Relaxed crystal structures

TlAl2AsSe6 (P1), relaxed in r2SCAN+rVV10:
{"group": "P1", "cell": {"a": 6.568, "b": 6.668, "c": 6.45, "alpha": 103.19, "beta": 98.36, "gamma": 98.48}, "sites": [["Tl", "1a", 0, 0, 0], ["As", "1a", 0.1633, 0.4146, 0.605], ["Al", "1a", 0.5979, 0.1392, 0.4426], ["Al", "1a", 0.4591, 0.5545, 0.1894], ["Se", "1a", 0.393, 0.6867, 0.8688], ["Se", "1a", 0.8494, 0.3905, 0.7394], ["Se", "1a", 0.7199, 0.8231, 0.4208], ["Se", "1a", 0.5544, 0.2223, 0.106], ["Se", "1a", 0.1142, 0.5208, 0.2824], ["Se", "1a", 0.2586, 0.0838, 0.5496]]}

TlGe2SbSe6 (P1), relaxed in r2SCAN+rVV10:
{"group": "P1", "cell": {"a": 6.331, "b": 6.584, "c": 7.63, "alpha": 88.55, "beta": 115.27, "gamma": 99.33}, "sites": [["Tl", "1a", 0, 0, 0], ["Sb", "1a", 0.3466, 0.453, 0.5651], ["Ge", "1a", 0.6752, 0.1224, 0.4004], ["Ge", "1a", 0.4819, 0.6081, 0.158], ["Se", "1a", 0.4139, 0.7926, 0.8869], ["Se", "1a", 0.9828, 0.3497, 0.6471], ["Se", "1a", 0.8016, 0.797, 0.4371], ["Se", "1a", 0.5608, 0.2765, 0.0935], ["Se", "1a", 0.125, 0.5372, 0.1987], ["Se", "1a", 0.3536, 0.0625, 0.4848]]}

TlGe2SbSe6 (P1), relaxed in r2SCAN+rVV10:
{"group": "P1", "cell": {"a": 7.697, "b": 6.555, "c": 6.532, "alpha": 95.68, "beta": 95.18, "gamma": 117}, "sites": [["Tl", "1a", 0.936, 0.097, 0.947], ["Sb", "1a", -0.0167, 0.5433, 0.4937], ["Ge", "1a", 0.4635, 0.402, 0.278], ["Ge", "1a", 0.3187, 0.7825, 0.0113], ["Se", "1a", 0.2784, 0.924, 0.7003], ["Se", "1a", 0.723, 0.7218, 0.4955], ["Se", "1a", 0.5739, 1.1073, 0.2404], ["Se", "1a", 0.4335, 0.5076, -0.0606], ["Se", "1a", 0.002, 0.6443, 0.1116], ["Se", "1a", 0.1626, 0.2481, 0.3961]]}

TlBiGe2Se6 (P1), relaxed in r2SCAN+rVV10:
{"group": "P1", "cell": {"a": 6.404, "b": 6.526, "c": 7.736, "alpha": 88.22, "beta": 115.16, "gamma": 100.31}, "sites": [["Tl", "1a", 0, 0, 0], ["Bi", "1a", 0.3365, 0.4664, 0.5509], ["Ge", "1a", 0.6595, 0.108, 0.395], ["Ge", "1a", 0.4693, 0.591, 0.1406], ["Se", "1a", 0.4346, 0.7786, 0.8766], ["Se", "1a", 0.9654, 0.3348, 0.6386], ["Se", "1a", 0.7787, 0.7776, 0.4254], ["Se", "1a", 0.5568, 0.2589, 0.0903], ["Se", "1a", 0.107, 0.5275, 0.1644], ["Se", "1a", 0.3428, 0.0509, 0.4784]]}

TlGe2SbSe6 (P1), relaxed in r2SCAN+rVV10:
{"group": "P1", "cell": {"a": 6.65, "b": 6.147, "c": 7.598, "alpha": 92.78, "beta": 102.34, "gamma": 106.48}, "sites": [["Tl", "1a", 0, 0, 0], ["Sb", "1a", 0.2019, 0.5842, 0.5987], ["Ge", "1a", 0.5664, 0.2191, 0.4928], ["Ge", "1a", 0.4091, 0.6499, 0.2055], ["Se", "1a", 0.4718, 0.8094, 0.9469], ["Se", "1a", 0.8556, 0.445, 0.7307], ["Se", "1a", 0.6552, 0.8712, 0.4791], ["Se", "1a", 0.525, 0.3165, 0.1934], ["Se", "1a", 0.0455, 0.5472, 0.2182], ["Se", "1a", 0.2509, 0.1723, 0.6026]]}

TlGe2SbSe6 (P1), relaxed in PBEsol:
{"group": "P1", "cell": {"a": 6.334, "b": 6.486, "c": 7.562, "alpha": 88.43, "beta": 114.8, "gamma": 100.9}, "sites": [["Tl", "1a", 0, 0, 0], ["Sb", "1a", 0.324, 0.4621, 0.5557], ["Ge", "1a", 0.6504, 0.1183, 0.4042], ["Ge", "1a", 0.4641, 0.6008, 0.1537], ["Se", "1a", 0.4192, 0.7942, 0.8836], ["Se", "1a", 0.962, 0.3611, 0.6479], ["Se", "1a", 0.776, 0.7881, 0.4478], ["Se", "1a", 0.5429, 0.2653, 0.0901], ["Se", "1a", 0.095, 0.5275, 0.1816], ["Se", "1a", 0.3192, 0.0562, 0.4824]]}
